Relaxed point defects in Zr6ON (R32)

Each is one defect in a periodic cell, named by the atoms that it adds and removes. Nearby atoms may have rearranged, and its site needn't be the most stable one. Unless it was free, the lattice is the bulk crystal's, which may come from another functional.

One N vacancy (N5O6Zr36), relaxed in r2SCAN:
47
Lattice="0 9.7973 0 8.4847 -4.8987 0 0 3.2658 -10.4668" pbc="T T T"
Zr 7.513 0.048 -10.46
Zr 4.693 1.597 -10.465
Zr 7.6 3.272 -10.457
Zr 1.861 6.482 -10.463
O 2.827 1.631 -9.17
O 0.002 6.532 -9.166
O 5.655 6.534 -9.174
Zr 0.996 4.943 -7.85
Zr 6.529 8.191 -7.857
Zr 0.954 11.358 -7.855
Zr 6.621 1.574 -7.841
Zr 3.706 3.276 -7.845
Zr 6.644 4.95 -7.848
Zr 3.793 6.459 -7.838
Zr 0.872 8.178 -7.829
Zr 3.821 9.853 -7.834
N 5.668 -0.006 -6.549
N 2.818 4.892 -6.55
N 8.484 4.911 -6.549
Zr 7.506 0.002 -5.222
Zr 4.808 1.632 -5.224
Zr 1.906 3.293 -5.223
Zr 7.493 3.351 -5.225
Zr 4.666 4.815 -5.227
Zr 1.968 6.521 -5.226
Zr 7.559 6.502 -5.225
Zr 4.679 8.238 -5.229
Zr 1.839 9.729 -5.228
N 5.656 3.266 -3.899
N 2.828 8.164 -3.923
Zr 6.593 -1.642 -2.636
Zr 3.689 -0.012 -2.63
Zr 0.955 1.632 -2.637
Zr 6.621 1.692 -2.627
Zr 3.809 3.218 -2.628
Zr 0.935 4.908 -2.633
Zr 6.539 4.893 -2.632
Zr 3.802 6.609 -2.628
Zr 0.993 8.097 -2.632
O 2.824 1.641 -1.299
O 8.479 1.628 -1.298
O 5.667 6.53 -1.299
Zr 1.927 -0.003 0
Zr 4.691 1.669 -0.003
Zr 7.519 3.233 -0.006
Zr 4.756 4.9 -0.007
Zr 1.865 6.565 -0.001
